Relaxed crystal structures

Zn2P2Se6 (C2/m), relaxed in vdW-DF3-opt2:
{"group": "C2/m", "cell": {"a": 6.29, "b": 10.898, "c": 6.981, "beta": 107.04}, "sites": [["Zn", "4g", 0, 0.1675, 0], ["P", "4i", 0.4455, 0, 0.8322], ["Se", "4i", 0.2409, 0, 0.2527], ["Se", "8j", 0.2528, 0.3296, 0.2542]]}

Cd2P2Se6 (R-3), relaxed in vdW-DF3-opt2:
{"group": "R-3", "cell": {"a": 6.535, "c": 19.836}, "sites": [["Cd", "6c", 0, 0, 0.1776], ["P", "6c", 0, 0, 0.4426], ["Se", "18f", 0.3085, 0.9788, 0.0768]]}

Hg2P2Se6 (C2/m), relaxed in vdW-DF3-opt2:
{"group": "C2/m", "cell": {"a": 6.638, "b": 11.388, "c": 7.099, "beta": 108.52}, "sites": [["Hg", "4g", 0, 0.1772, 0], ["P", "4i", 0.4531, 0, 0.8281], ["Se", "4i", 0.2477, 0, 0.2497], ["Se", "8j", 0.2364, 0.3401, 0.2814]]}

ZnAsS3 (C2/m), relaxed in vdW-DF3-opt2:
{"group": "C2/m", "cell": {"a": 6.089, "b": 10.557, "c": 6.767, "beta": 107.63}, "sites": [["Zn", "4g", 0, 0.1679, 0], ["As", "4i", 0.4346, 0, 0.8126], ["S", "4i", 0.2358, 0, 0.2547], ["S", "8j", 0.2633, 0.3241, 0.2534]]}

Zn2P2Se6 (P-31m), relaxed in vdW-DF3-opt2:
{"group": "P-31m", "cell": {"a": 6.293, "c": 6.62}, "sites": [["Zn", "2c", "1/3", "2/3", 0], ["P", "2e", 0, 0, 0.1692], ["Se", "6k", 0.3411, 0, 0.2558]]}

HgAsO3 (P-31m), relaxed in vdW-DF3-opt2:
{"group": "P-31m", "cell": {"a": 4.906, "c": 7.689}, "sites": [["Hg", "2e", 0, 0, 0.3327], ["As", "2c", "1/3", "2/3", 0], ["O", "6k", 0.379, 0, 0.1352]]}

Zn2P2Se6 (P-1), relaxed in vdW-DF3-opt2:
{"group": "P-1", "cell": {"a": 6.511, "b": 6.272, "c": 7.62, "alpha": 99.88, "beta": 62.7, "gamma": 120.12}, "sites": [["Zn", "2i", 0.2476, 0.5847, 0.1109], ["P", "2i", 0.9091, 0.9505, 0.1654], ["Se", "2i", 0.2028, -0.0465, 0.238], ["Se", "2i", 0.8029, 0.237, 0.3116], ["Se", "2i", 0.5581, 0.5678, 0.2235]]}

CdPO3 (P-31m), relaxed in vdW-DF3-opt2:
{"group": "P-31m", "cell": {"a": 5.322, "c": 5.73}, "sites": [["Cd", "2c", "1/3", "2/3", 0], ["P", "2e", 0, 0, 0.183], ["O", "6k", 0.2852, 0, 0.2445]]}

Zn2P2Se6 (R-3), relaxed in vdW-DF3-opt2:
{"group": "R-3", "cell": {"a": 6.299, "c": 19.728}, "sites": [["Zn", "6c", 0, 0, 0.169], ["P", "6c", 0, 0, 0.4432], ["Se", "18f", 0.3281, 0.0047, 0.0809]]}
